Relaxed structures from a DFT study of an adlayer of atomic Co on Al/Co-terminated CoAl(110)

They can include metastable forms and reference structures, such as a clean host or a free molecule. Learned potentials proposed many of the starting structures, and made any amorphous part.

A slab (Al32Co33, net moment 4.5 μB), relaxed in rev-vdW-DF2 with the first 32 atoms held:
65
Lattice="9.8332 0 0 -3.2777 9.2708 0 0 0 22.5" pbc="T T F"
Al 0 0 6
Co 2.458 0 6
Al 4.917 0 6
Co 7.375 0 6
Co -0.819 2.318 6
Al 1.639 2.318 6
Co 4.097 2.318 6
Al 6.555 2.318 6
Al -1.639 4.635 6
Co 0.819 4.635 6
Al 3.278 4.635 6
Co 5.736 4.635 6
Co -2.458 6.953 6
Al 0 6.953 6
Co 2.458 6.953 6
Al 4.917 6.953 6
Co 0.819 1.159 8.007
Al 3.278 1.159 8.007
Co 5.736 1.159 8.007
Al 8.194 1.159 8.007
Al 0 3.477 8.007
Co 2.458 3.477 8.007
Al 4.917 3.477 8.007
Co 7.375 3.477 8.007
Co -0.819 5.794 8.007
Al 1.639 5.794 8.007
Co 4.097 5.794 8.007
Al 6.555 5.794 8.007
Al -1.639 8.112 8.007
Co 0.819 8.112 8.007
Al 3.278 8.112 8.007
Co 5.736 8.112 8.007
Co 2.449 0.009 10.016
Al 4.917 0 10.018
Co -0.808 2.311 10.017
Al 1.639 2.318 10.008
Co 4.086 2.325 10.017
Al 6.555 2.318 10.01
Al -1.64 4.636 10.018
Co 0.83 4.627 10.016
Al 3.288 4.65 10
Co 5.736 4.637 9.998
Al 0 6.953 10.01
Co 2.46 6.954 9.998
Al 4.917 6.954 10.018
Co 7.374 6.953 9.998
Co 4.097 9.269 9.998
Al 6.545 9.257 10
Co 5.754 1.162 11.934
Co 7.357 3.474 11.934
Co -0.822 5.812 11.934
Co 4.094 5.79 11.938
Co 0.822 8.094 11.933
Co 5.74 8.117 11.939
Co 0.811 1.147 11.982
Co 2.466 3.488 11.982
Al 8.187 1.164 12.146
Al 4.923 3.472 12.146
Al 1.632 5.799 12.147
Al 6.555 5.795 12.139
Al -1.632 8.107 12.147
Al 3.279 8.112 12.139
Al 3.333 1.119 12.157
Al -0.055 3.516 12.157
Co 1.638 2.317 13.668

A slab (Al32Co33, net moment 3.8 μB), relaxed in rev-vdW-DF2 with the first 32 atoms held:
65
Lattice="9.8332 0 0 -3.2777 9.2708 0 0 0 22.5" pbc="T T F"
Al 0 0 6
Co 2.458 0 6
Al 4.917 0 6
Co 7.375 0 6
Co -0.819 2.318 6
Al 1.639 2.318 6
Co 4.097 2.318 6
Al 6.555 2.318 6
Al -1.639 4.635 6
Co 0.819 4.635 6
Al 3.278 4.635 6
Co 5.736 4.635 6
Co -2.458 6.953 6
Al 0 6.953 6
Co 2.458 6.953 6
Al 4.917 6.953 6
Co 0.819 1.159 8.007
Al 3.278 1.159 8.007
Co 5.736 1.159 8.007
Al 8.194 1.159 8.007
Al 0 3.477 8.007
Co 2.458 3.477 8.007
Al 4.917 3.477 8.007
Co 7.375 3.477 8.007
Co -0.819 5.794 8.007
Al 1.639 5.794 8.007
Co 4.097 5.794 8.007
Al 6.555 5.794 8.007
Al -1.639 8.112 8.007
Co 0.819 8.112 8.007
Al 3.278 8.112 8.007
Co 5.736 8.112 8.007
Al 0.016 0.002 10.008
Al 4.919 -0.001 10.046
Co 7.393 0.025 9.973
Co -0.819 2.318 9.985
Al 1.642 2.302 10.008
Co 4.097 2.318 10.007
Al 6.552 2.334 10.007
Co 0.802 4.61 9.973
Al 3.274 4.635 10.043
Al 8.178 4.633 10.007
Co 5.714 4.651 10.01
Co -2.459 6.953 10.007
Al 0.001 6.951 10.046
Co 2.459 6.953 9.997
Al 4.915 6.957 10.043
Co -0.798 9.256 10.011
Co 0.848 1.139 11.936
Co 5.751 1.235 11.943
Co 2.443 3.406 11.942
Co 7.346 3.497 11.935
Co -0.887 5.755 11.943
Co 5.798 8.15 11.942
Al 1.524 5.641 12.017
Al 3.384 8.271 12.017
Al 8.227 1.206 12.136
Al -0.034 3.43 12.136
Co 4.001 5.862 12.063
Co 0.913 8.046 12.065
Al 3.306 1.117 12.154
Al 4.888 3.522 12.157
Al 6.503 5.806 12.157
Al -1.59 8.099 12.154
Co 2.472 6.943 13.639

A slab (Al32Co33, net moment 3.8 μB), relaxed in rev-vdW-DF2 with the first 32 atoms held:
65
Lattice="9.8332 0 0 -3.2777 9.2708 0 0 0 22.5" pbc="T T F"
Al 0 0 6
Co 2.458 0 6
Al 4.917 0 6
Co 7.375 0 6
Co -0.819 2.318 6
Al 1.639 2.318 6
Co 4.097 2.318 6
Al 6.555 2.318 6
Al -1.639 4.635 6
Co 0.819 4.635 6
Al 3.278 4.635 6
Co 5.736 4.635 6
Co -2.458 6.953 6
Al 0 6.953 6
Co 2.458 6.953 6
Al 4.917 6.953 6
Co 0.819 1.159 8.007
Al 3.278 1.159 8.007
Co 5.736 1.159 8.007
Al 8.194 1.159 8.007
Al 0 3.477 8.007
Co 2.458 3.477 8.007
Al 4.917 3.477 8.007
Co 7.375 3.477 8.007
Co -0.819 5.794 8.007
Al 1.639 5.794 8.007
Co 4.097 5.794 8.007
Al 6.555 5.794 8.007
Al -1.639 8.112 8.007
Co 0.819 8.112 8.007
Al 3.278 8.112 8.007
Co 5.736 8.112 8.007
Al 0.001 -0.001 10.027
Co 2.46 -0.001 10.004
Al 4.914 0 10.022
Co 7.374 0.002 10.003
Co -0.815 2.315 9.995
Al 1.64 2.317 10.027
Co 4.095 2.319 10.002
Al 6.558 2.324 10.01
Co 0.817 4.635 10.002
Al 3.269 4.625 10.008
Co 5.726 4.643 9.999
Al 8.189 4.631 10.01
Co 2.466 6.948 10.003
Al -0.001 6.956 10.022
Al 4.923 6.965 10.008
Co 7.373 6.954 10.002
Co 5.737 1.189 11.932
Co 7.38 3.473 11.934
Co -0.848 5.783 11.932
Co 0.822 1.157 11.951
Co 2.472 3.485 11.954
Co 4.135 5.768 11.95
Co 0.804 8.123 11.954
Co 5.733 8.096 11.954
Al 3.279 1.167 12.146
Al 8.201 1.166 12.136
Al -0.005 3.468 12.136
Al 1.578 5.791 12.116
Al -1.646 8.109 12.146
Al 3.261 8.17 12.116
Al 4.936 3.477 12.154
Al 6.561 5.776 12.154
Co 3.202 6.425 13.778

A slab (Al32Co36, net moment 9.7 μB), relaxed in rev-vdW-DF2 with the first 32 atoms held:
68
Lattice="9.8332 0 0 -3.2777 9.2708 0 0 0 22.5" pbc="T T F"
Al 0 0 6
Co 2.458 0 6
Al 4.917 0 6
Co 7.375 0 6
Co -0.819 2.318 6
Al 1.639 2.318 6
Co 4.097 2.318 6
Al 6.555 2.318 6
Al -1.639 4.635 6
Co 0.819 4.635 6
Al 3.278 4.635 6
Co 5.736 4.635 6
Co -2.458 6.953 6
Al 0 6.953 6
Co 2.458 6.953 6
Al 4.917 6.953 6
Co 0.819 1.159 8.007
Al 3.278 1.159 8.007
Co 5.736 1.159 8.007
Al 8.194 1.159 8.007
Al 0 3.477 8.007
Co 2.458 3.477 8.007
Al 4.917 3.477 8.007
Co 7.375 3.477 8.007
Co -0.819 5.794 8.007
Al 1.639 5.794 8.007
Co 4.097 5.794 8.007
Al 6.555 5.794 8.007
Al -1.639 8.112 8.007
Co 0.819 8.112 8.007
Al 3.278 8.112 8.007
Co 5.736 8.112 8.007
Co 2.421 0.001 10.005
Co 7.337 0.001 10.005
Co -0.819 2.318 10.024
Al 1.639 2.318 10.044
Co 4.097 2.318 10.024
Al 6.555 2.318 10.044
Al -1.615 4.649 10.008
Co 0.857 4.635 10.005
Al 3.302 4.649 10.008
Co 5.774 4.635 10.005
Co -2.458 6.953 9.992
Al 0 6.953 10.001
Co 2.458 6.953 9.992
Al 4.917 6.953 10.001
Al 1.615 9.258 10.008
Al 6.532 9.258 10.008
Co -0.798 5.834 11.929
Co 4.118 5.833 11.929
Co 0.798 8.073 11.929
Co 5.715 8.073 11.929
Co 0.714 1.129 12.047
Co 5.631 1.129 12.047
Co 2.563 3.506 12.047
Co 7.48 3.507 12.047
Al 3.185 1.038 12.065
Al 8.102 1.039 12.064
Al 0.093 3.597 12.065
Al 5.009 3.597 12.064
Al 1.671 5.816 12.147
Al 6.588 5.816 12.146
Al -1.671 8.09 12.147
Al 3.246 8.09 12.146
Co -0.819 2.317 13.782
Co 1.639 2.318 13.761
Co 4.097 2.318 13.782
Co 6.555 2.318 13.761

A slab (Al32Co36, net moment 10.9 μB), relaxed in rev-vdW-DF2 with the first 32 atoms held:
68
Lattice="9.8332 0 0 -3.2777 9.2708 0 0 0 22.5" pbc="T T F"
Al 0 0 6
Co 2.458 0 6
Al 4.917 0 6
Co 7.375 0 6
Co -0.819 2.318 6
Al 1.639 2.318 6
Co 4.097 2.318 6
Al 6.555 2.318 6
Al -1.639 4.635 6
Co 0.819 4.635 6
Al 3.278 4.635 6
Co 5.736 4.635 6
Co -2.458 6.953 6
Al 0 6.953 6
Co 2.458 6.953 6
Al 4.917 6.953 6
Co 0.819 1.159 8.007
Al 3.278 1.159 8.007
Co 5.736 1.159 8.007
Al 8.194 1.159 8.007
Al 0 3.477 8.007
Co 2.458 3.477 8.007
Al 4.917 3.477 8.007
Co 7.375 3.477 8.007
Co -0.819 5.794 8.007
Al 1.639 5.794 8.007
Co 4.097 5.794 8.007
Al 6.555 5.794 8.007
Al -1.639 8.112 8.007
Co 0.819 8.112 8.007
Al 3.278 8.112 8.007
Co 5.736 8.112 8.007
Al 0.004 0.017 10.011
Co 2.458 0 9.996
Co 7.375 0.005 10.034
Al 1.621 2.304 9.998
Co 4.085 2.296 9.99
Al 6.561 2.318 10.017
Co 8.993 2.332 10.032
Al -1.627 4.646 10.013
Co 0.828 4.627 10.014
Al 3.262 4.622 9.994
Co 5.73 4.646 10.016
Co 2.486 6.935 10.039
Co -2.455 6.972 9.994
Al 0.012 6.956 10.008
Al 4.928 6.972 10
Al 1.634 9.25 10.002
Co 0.82 1.171 11.942
Co -0.774 5.816 11.93
Co 0.824 8.11 11.939
Co 5.731 1.122 11.978
Al 4.848 3.381 11.977
Co 2.411 3.451 11.98
Co 7.368 3.496 12.048
Co 4.112 5.796 12.001
Al 6.673 5.854 12.047
Co 5.74 8.131 11.994
Al -1.62 8.134 12.146
Al 3.263 1.132 12.153
Al 8.22 1.153 12.191
Al -0.01 3.486 12.165
Al 1.623 5.812 12.171
Al 3.259 8.125 12.178
Co 6.383 2.406 13.758
Co 3.362 4.497 13.762
Co 5.628 4.618 13.81
Co 5.083 6.853 13.783

A slab (Al32Co36, net moment 9.2 μB), relaxed in rev-vdW-DF2 with the first 32 atoms held:
68
Lattice="9.8332 0 0 -3.2777 9.2708 0 0 0 22.5" pbc="T T F"
Al 0 0 6
Co 2.458 0 6
Al 4.917 0 6
Co 7.375 0 6
Co -0.819 2.318 6
Al 1.639 2.318 6
Co 4.097 2.318 6
Al 6.555 2.318 6
Al -1.639 4.635 6
Co 0.819 4.635 6
Al 3.278 4.635 6
Co 5.736 4.635 6
Co -2.458 6.953 6
Al 0 6.953 6
Co 2.458 6.953 6
Al 4.917 6.953 6
Co 0.819 1.159 8.007
Al 3.278 1.159 8.007
Co 5.736 1.159 8.007
Al 8.194 1.159 8.007
Al 0 3.477 8.007
Co 2.458 3.477 8.007
Al 4.917 3.477 8.007
Co 7.375 3.477 8.007
Co -0.819 5.794 8.007
Al 1.639 5.794 8.007
Co 4.097 5.794 8.007
Al 6.555 5.794 8.007
Al -1.639 8.112 8.007
Co 0.819 8.112 8.007
Al 3.278 8.112 8.007
Co 5.736 8.112 8.007
Co 2.434 0.018 10.013
Co -0.795 2.3 10.013
Al 1.651 2.335 10.005
Co 4.103 2.336 10
Al 6.566 2.321 10.03
Co 0.835 4.647 10
Co 5.749 4.626 10.008
Al 8.195 4.624 10.03
Al 3.293 4.657 9.994
Al 4.901 6.932 9.994
Co 7.359 6.942 10
Al -0.001 6.964 10.03
Co 2.445 6.962 10.008
Al 1.628 9.268 10.03
Co 4.092 9.252 10
Al 6.543 9.253 10.006
Co 5.736 1.159 11.944
Co -0.82 5.794 11.944
Co 4.097 5.794 11.938
Co 0.82 1.159 12.006
Co 7.418 3.446 12.009
Co 2.502 3.539 11.968
Co 5.692 8.049 11.968
Co 0.776 8.143 12.009
Al 8.122 1.104 12.065
Al 3.351 1.213 12.065
Al 0.027 3.563 12.065
Al -1.666 8.026 12.065
Al 4.956 3.488 12.161
Al 1.637 5.835 12.161
Al 6.557 5.754 12.161
Al 3.239 8.1 12.161
Co 1.72 2.432 13.81
Co 6.475 9.157 13.809
Co 2.16 0.212 13.882
Co -0.52 2.107 13.882

A slab (Al32Co36, net moment 9.6 μB), relaxed in rev-vdW-DF2 with the first 32 atoms held:
68
Lattice="9.8332 0 0 -3.2777 9.2708 0 0 0 22.5" pbc="T T F"
Al 0 0 6
Co 2.458 0 6
Al 4.917 0 6
Co 7.375 0 6
Co -0.819 2.318 6
Al 1.639 2.318 6
Co 4.097 2.318 6
Al 6.555 2.318 6
Al -1.639 4.635 6
Co 0.819 4.635 6
Al 3.278 4.635 6
Co 5.736 4.635 6
Co -2.458 6.953 6
Al 0 6.953 6
Co 2.458 6.953 6
Al 4.917 6.953 6
Co 0.819 1.159 8.007
Al 3.278 1.159 8.007
Co 5.736 1.159 8.007
Al 8.194 1.159 8.007
Al 0 3.477 8.007
Co 2.458 3.477 8.007
Al 4.917 3.477 8.007
Co 7.375 3.477 8.007
Co -0.819 5.794 8.007
Al 1.639 5.794 8.007
Co 4.097 5.794 8.007
Al 6.555 5.794 8.007
Al -1.639 8.112 8.007
Co 0.819 8.112 8.007
Al 3.278 8.112 8.007
Co 5.736 8.112 8.007
Co 2.472 0.02 9.972
Al 4.93 0.01 10.016
Al 9.823 0.007 10.027
Co -0.799 2.307 10.026
Al 1.644 2.333 10.016
Co 4.102 2.324 9.99
Al 6.562 2.313 10.016
Co 0.799 4.645 10.026
Al 3.271 4.641 10.015
Co 5.731 4.63 9.99
Al 8.189 4.62 10.017
Al 0.01 6.946 10.027
Al 4.904 6.943 10.016
Co 7.361 6.933 9.972
Co 2.443 6.969 10.026
Co 4.114 9.256 10.026
Al -1.638 8.112 11.847
Co 5.753 1.162 11.944
Co 2.455 3.494 11.943
Co 7.378 3.459 11.943
Co 4.08 5.792 11.944
Co 0.856 1.19 12.05
Co -0.856 5.763 12.05
Co 5.719 8.067 12.05
Co 0.837 8.157 12.049
Al 3.329 1.231 12.087
Al 8.176 1.171 12.135
Al 4.917 3.477 12.13
Al 6.504 5.722 12.087
Al 1.657 5.782 12.135
Al 0 3.476 12.167
Al 3.278 8.112 12.166
Co -0.021 6.969 13.832
Co -2.34 7.124 13.833
Co -0.941 9.102 13.833
Co -3.259 9.257 13.832

A slab (Al32Co40, net moment 16.4 μB), relaxed in rev-vdW-DF2 with the first 32 atoms held:
72
Lattice="9.8332 0 0 -3.2777 9.2708 0 0 0 22.5" pbc="T T F"
Al 0 0 6
Co 2.458 0 6
Al 4.917 0 6
Co 7.375 0 6
Co -0.819 2.318 6
Al 1.639 2.318 6
Co 4.097 2.318 6
Al 6.555 2.318 6
Al -1.639 4.635 6
Co 0.819 4.635 6
Al 3.278 4.635 6
Co 5.736 4.635 6
Co -2.458 6.953 6
Al 0 6.953 6
Co 2.458 6.953 6
Al 4.917 6.953 6
Co 0.819 1.159 8.007
Al 3.278 1.159 8.007
Co 5.736 1.159 8.007
Al 8.194 1.159 8.007
Al 0 3.477 8.007
Co 2.458 3.477 8.007
Al 4.917 3.477 8.007
Co 7.375 3.477 8.007
Co -0.819 5.794 8.007
Al 1.639 5.794 8.007
Co 4.097 5.794 8.007
Al 6.555 5.794 8.007
Al -1.639 8.112 8.007
Co 0.819 8.112 8.007
Al 3.278 8.112 8.007
Co 5.736 8.112 8.007
Co 2.453 0.034 9.994
Al 4.918 0.008 10.028
Al 1.661 2.347 10.004
Co 4.092 2.335 10.023
Al 6.554 2.31 10.028
Co 9.019 2.283 9.994
Al 3.278 4.643 10.028
Co 5.741 4.618 10.023
Al 8.172 4.606 10.003
Co 0.814 4.67 9.995
Al 4.916 6.945 10.028
Co 7.381 6.919 9.994
Al 0.022 6.982 10.003
Co 2.453 6.97 10.023
Al 6.534 9.242 10.004
Co 4.102 9.254 10.023
Co 5.736 1.159 11.95
Al 0 3.476 11.903
Co 4.098 5.794 11.949
Al -1.639 8.111 11.902
Co 0.82 1.159 11.973
Co -0.819 5.794 11.973
Al 8.132 1.11 12.122
Al 3.341 1.207 12.122
Co 7.383 3.443 12.078
Co 2.45 3.509 12.079
Al 6.493 5.745 12.122
Al 1.703 5.843 12.122
Co 0.811 8.145 12.078
Co 5.744 8.078 12.079
Al 4.917 3.476 12.173
Al 3.278 8.112 12.172
Co 0.02 0.11 13.875
Co 1.623 2.204 13.876
Co -0.689 2.455 13.91
Co 0.694 4.494 13.91
Co -1.619 4.745 13.875
Co -0.015 6.84 13.876
Co -2.328 7.091 13.91
Co -0.945 9.129 13.909

A slab (Al32Co40, net moment 17.8 μB), relaxed in rev-vdW-DF2 with the first 32 atoms held:
72
Lattice="9.8332 0 0 -3.2777 9.2708 0 0 0 22.5" pbc="T T F"
Al 0 0 6
Co 2.458 0 6
Al 4.917 0 6
Co 7.375 0 6
Co -0.819 2.318 6
Al 1.639 2.318 6
Co 4.097 2.318 6
Al 6.555 2.318 6
Al -1.639 4.635 6
Co 0.819 4.635 6
Al 3.278 4.635 6
Co 5.736 4.635 6
Co -2.458 6.953 6
Al 0 6.953 6
Co 2.458 6.953 6
Al 4.917 6.953 6
Co 0.819 1.159 8.007
Al 3.278 1.159 8.007
Co 5.736 1.159 8.007
Al 8.194 1.159 8.007
Al 0 3.477 8.007
Co 2.458 3.477 8.007
Al 4.917 3.477 8.007
Co 7.375 3.477 8.007
Co -0.819 5.794 8.007
Al 1.639 5.794 8.007
Co 4.097 5.794 8.007
Al 6.555 5.794 8.007
Al -1.639 8.112 8.007
Co 0.819 8.112 8.007
Al 3.278 8.112 8.007
Co 5.736 8.112 8.007
Al 0.012 0.008 9.994
Al 4.939 0.031 9.985
Co 7.398 0.007 10.017
Co -0.8 2.304 10.039
Al 1.635 2.304 9.994
Co 4.096 2.341 10.017
Al 6.564 2.33 10.017
Co 0.82 4.612 10.016
Al 3.282 4.649 9.994
Co 5.717 4.649 10.039
Al 8.186 4.624 10.017
Al -0.022 6.923 9.985
Al 4.906 6.945 9.994
Co 7.353 6.946 10.017
Co 2.446 6.962 10.027
Co -0.807 9.262 10.027
Co 7.375 3.476 11.949
Co 0.82 8.111 11.925
Co 0.831 1.151 12.045
Co 5.746 1.172 12.001
Co 2.459 3.476 11.961
Al 1.571 5.74 12.05
Co -0.828 5.781 12.001
Co 4.086 5.803 12.044
Co 5.737 8.112 11.961
Al 3.347 1.213 12.051
Al -1.666 8.029 12.05
Al 3.307 8.196 12.051
Al 8.179 1.194 12.189
Al -0.038 3.48 12.187
Al 4.955 3.473 12.187
Al 6.572 5.76 12.189
Co 1.833 2.294 13.847
Co 3.082 4.66 13.846
Co 0.1 7.097 13.849
Co 4.828 7.128 13.846
Co -3.189 9.093 13.846
Co 1.537 9.127 13.85
Co 2.405 0.038 13.903
Co 2.51 6.915 13.902

A slab (Al32Co42, net moment 20 μB), relaxed in rev-vdW-DF2 with the first 32 atoms held:
74
Lattice="9.8332 0 0 -3.2777 9.2708 0 0 0 22.5" pbc="T T F"
Al 0 0 6
Co 2.458 0 6
Al 4.917 0 6
Co 7.375 0 6
Co -0.819 2.318 6
Al 1.639 2.318 6
Co 4.097 2.318 6
Al 6.555 2.318 6
Al -1.639 4.635 6
Co 0.819 4.635 6
Al 3.278 4.635 6
Co 5.736 4.635 6
Co -2.458 6.953 6
Al 0 6.953 6
Co 2.458 6.953 6
Al 4.917 6.953 6
Co 0.819 1.159 8.007
Al 3.278 1.159 8.007
Co 5.736 1.159 8.007
Al 8.194 1.159 8.007
Al 0 3.477 8.007
Co 2.458 3.477 8.007
Al 4.917 3.477 8.007
Co 7.375 3.477 8.007
Co -0.819 5.794 8.007
Al 1.639 5.794 8.007
Co 4.097 5.794 8.007
Al 6.555 5.794 8.007
Al -1.639 8.112 8.007
Co 0.819 8.112 8.007
Al 3.278 8.112 8.007
Co 5.736 8.112 8.007
Al 1.628 2.33 9.942
Co 2.446 0.008 9.963
Al 4.932 0.004 10.031
Co 4.096 2.34 9.996
Co 8.998 2.29 9.996
Co 5.746 4.623 10.046
Al 8.175 4.612 10.006
Co 0.824 4.669 9.995
Al 3.295 4.659 10.005
Co -2.45 6.927 10.014
Al 0.027 6.979 10.001
Co 2.467 6.968 10.038
Al 6.524 9.24 10.01
Al 6.553 2.3 10.063
Al 4.925 6.945 10.067
Co 4.098 9.258 10.051
Co 0.773 1.213 11.918
Al 3.24 1.153 11.912
Al -0.007 3.512 11.92
Co 2.418 3.489 11.925
Al -1.621 8.158 11.944
Co 4.082 5.725 12.048
Co -0.829 5.829 11.959
Co 5.689 1.13 12.06
Al 4.971 3.446 12.131
Co 7.421 3.462 12.096
Al 1.687 5.834 12.129
Co 0.839 8.124 12.077
Co 5.775 8.104 12.112
Al 8.128 1.113 12.197
Al 6.503 5.761 12.191
Al 3.305 8.085 12.189
Co 0.323 0.129 13.868
Co 4.194 1.817 13.925
Co 1.828 2.141 13.869
Co -0.543 2.443 13.938
Co 3.279 4.159 13.888
Co -1.467 4.733 13.88
Co 0.07 6.74 13.915
Co -2.189 7.087 13.944
Co 0.918 4.387 13.971
Co -0.545 9.106 13.954

A slab (Al32Co42, net moment 20.8 μB), relaxed in rev-vdW-DF2 with the first 32 atoms held:
74
Lattice="9.8332 0 0 -3.2777 9.2708 0 0 0 22.5" pbc="T T F"
Al 0 0 6
Co 2.458 0 6
Al 4.917 0 6
Co 7.375 0 6
Co -0.819 2.318 6
Al 1.639 2.318 6
Co 4.097 2.318 6
Al 6.555 2.318 6
Al -1.639 4.635 6
Co 0.819 4.635 6
Al 3.278 4.635 6
Co 5.736 4.635 6
Co -2.458 6.953 6
Al 0 6.953 6
Co 2.458 6.953 6
Al 4.917 6.953 6
Co 0.819 1.159 8.007
Al 3.278 1.159 8.007
Co 5.736 1.159 8.007
Al 8.194 1.159 8.007
Al 0 3.477 8.007
Co 2.458 3.477 8.007
Al 4.917 3.477 8.007
Co 7.375 3.477 8.007
Co -0.819 5.794 8.007
Al 1.639 5.794 8.007
Co 4.097 5.794 8.007
Al 6.555 5.794 8.007
Al -1.639 8.112 8.007
Co 0.819 8.112 8.007
Al 3.278 8.112 8.007
Co 5.736 8.112 8.007
Co -0.794 2.328 9.998
Al 1.641 2.324 9.999
Co 4.12 2.331 10.001
Al 6.577 2.345 9.997
Al -1.63 4.641 10.029
Co 0.842 4.63 10.034
Al 3.283 4.64 10.005
Co 5.744 4.647 10.035
Al -0.009 6.947 10.029
Co 2.45 6.942 10.035
Al 4.911 6.948 10.005
Co 7.352 6.958 10.034
Al 1.617 9.243 9.997
Co -0.845 9.261 9.998
Co 4.074 9.258 10.001
Al 6.553 9.265 9.998
Al 3.28 1.168 11.918
Al 8.192 1.15 11.918
Co 0.819 1.159 12.022
Co 5.736 1.159 11.955
Co 2.48 3.494 12.022
Co -0.82 5.794 11.956
Co 4.097 5.794 12.033
Co 5.714 8.095 12.021
Al 0.012 3.537 12.132
Al 4.992 3.527 12.088
Co 7.418 3.462 12.069
Al -1.651 8.052 12.132
Co 0.776 8.127 12.069
Al 3.202 8.062 12.088
Al 1.606 5.817 12.18
Al 6.588 5.771 12.18
Co 7.446 0.048 13.919
Co 4.986 0.116 13.887
Co 2.485 0.24 13.921
Co 8.986 2.078 13.921
Co 6.485 2.202 13.887
Co 4.025 2.271 13.919
Co 1.582 2.372 13.939
Co 3.395 4.503 13.887
Co 4.799 7.087 13.888
Co -3.222 9.216 13.939

A slab (Al32Co42, net moment 20.3 μB), relaxed in rev-vdW-DF2 with the first 32 atoms held:
74
Lattice="9.8332 0 0 -3.2777 9.2708 0 0 0 22.5" pbc="T T F"
Al 0 0 6
Co 2.458 0 6
Al 4.917 0 6
Co 7.375 0 6
Co -0.819 2.318 6
Al 1.639 2.318 6
Co 4.097 2.318 6
Al 6.555 2.318 6
Al -1.639 4.635 6
Co 0.819 4.635 6
Al 3.278 4.635 6
Co 5.736 4.635 6
Co -2.458 6.953 6
Al 0 6.953 6
Co 2.458 6.953 6
Al 4.917 6.953 6
Co 0.819 1.159 8.007
Al 3.278 1.159 8.007
Co 5.736 1.159 8.007
Al 8.194 1.159 8.007
Al 0 3.477 8.007
Co 2.458 3.477 8.007
Al 4.917 3.477 8.007
Co 7.375 3.477 8.007
Co -0.819 5.794 8.007
Al 1.639 5.794 8.007
Co 4.097 5.794 8.007
Al 6.555 5.794 8.007
Al -1.639 8.112 8.007
Co 0.819 8.112 8.007
Al 3.278 8.112 8.007
Co 5.736 8.112 8.007
Co 7.361 0.009 9.972
Co -0.793 2.315 10.006
Al 1.641 2.318 9.981
Co 4.116 2.337 9.998
Al 6.576 2.351 10.003
Al -1.631 4.63 10.034
Co 0.845 4.629 10.037
Co 5.744 4.644 10.043
Al 3.295 4.653 10.019
Al -0.005 6.941 10.035
Co 2.446 6.939 10.009
Al 4.924 6.947 10.027
Co 7.362 6.949 10.032
Al 1.611 9.248 9.988
Al 6.549 9.243 10.02
Co -0.845 9.253 10.006
Al 8.187 1.131 11.945
Al 3.289 1.163 11.92
Co 5.705 1.189 11.936
Al 3.27 8.147 11.92
Co 0.839 1.164 12.006
Co 2.474 3.468 11.985
Co -0.828 5.779 11.957
Co 7.412 3.445 12.088
Al 0.011 3.528 12.136
Al 4.982 3.545 12.149
Co 4.096 5.807 12.07
Al -1.639 8.044 12.14
Co 0.798 8.101 12.089
Co 5.734 8.088 12.085
Al 1.603 5.803 12.19
Al 6.578 5.774 12.174
Co 0.174 0.026 13.924
Co 2.628 0.196 13.938
Co 6.556 2.031 13.885
Co 9.018 2.076 13.929
Co 4.105 2.167 13.943
Co 1.639 2.348 13.922
Co 3.2 4.452 13.884
Co 3.038 6.992 13.909
Co 4.311 9.131 13.948
Co 1.842 9.233 13.883

A slab (Al32Co42, net moment 21.2 μB), relaxed in rev-vdW-DF2 with the first 32 atoms held:
74
Lattice="9.8332 0 0 -3.2777 9.2708 0 0 0 22.5" pbc="T T F"
Al 0 0 6
Co 2.458 0 6
Al 4.917 0 6
Co 7.375 0 6
Co -0.819 2.318 6
Al 1.639 2.318 6
Co 4.097 2.318 6
Al 6.555 2.318 6
Al -1.639 4.635 6
Co 0.819 4.635 6
Al 3.278 4.635 6
Co 5.736 4.635 6
Co -2.458 6.953 6
Al 0 6.953 6
Co 2.458 6.953 6
Al 4.917 6.953 6
Co 0.819 1.159 8.007
Al 3.278 1.159 8.007
Co 5.736 1.159 8.007
Al 8.194 1.159 8.007
Al 0 3.477 8.007
Co 2.458 3.477 8.007
Al 4.917 3.477 8.007
Co 7.375 3.477 8.007
Co -0.819 5.794 8.007
Al 1.639 5.794 8.007
Co 4.097 5.794 8.007
Al 6.555 5.794 8.007
Al -1.639 8.112 8.007
Co 0.819 8.112 8.007
Al 3.278 8.112 8.007
Co 5.736 8.112 8.007
Co 7.369 0.004 10.042
Al 9.827 0.003 10.018
Co -0.806 2.326 10.039
Al 1.633 2.321 9.983
Co 4.112 2.307 9.969
Al 6.587 2.337 10
Al -1.634 4.643 10.028
Co 0.833 4.625 10.026
Al 3.273 4.639 9.983
Co 5.739 4.657 9.998
Al -0.006 6.946 10.028
Co 2.455 6.938 10.039
Al 4.912 6.958 10.018
Co 7.355 6.968 10.037
Al 1.632 9.235 10
Co -0.838 9.261 9.997
Al 3.305 1.164 11.922
Al 4.921 3.449 11.922
Co 5.768 1.137 11.967
Co 0.859 1.187 12.021
Co 2.447 3.484 11.973
Co 4.084 5.747 12.022
Co -0.811 5.789 11.952
Al 8.251 1.231 12.102
Co 7.362 3.501 12.069
Al 6.604 5.812 12.142
Al 3.228 8.034 12.102
Al -1.639 8.061 12.142
Co 0.792 8.116 12.069
Co 5.716 8.126 12.06
Al -0.02 3.513 12.166
Al 1.598 5.801 12.167
Co 0.064 0.058 13.878
Co 5.015 0.073 13.883
Co 2.524 0.234 13.92
Co 6.519 2.201 13.883
Co 4.142 2.286 13.929
Co 1.757 2.384 13.926
Co 3.255 4.502 13.926
Co 5.536 4.495 13.921
Co 4.883 6.873 13.878
Co 4.178 9.214 13.95
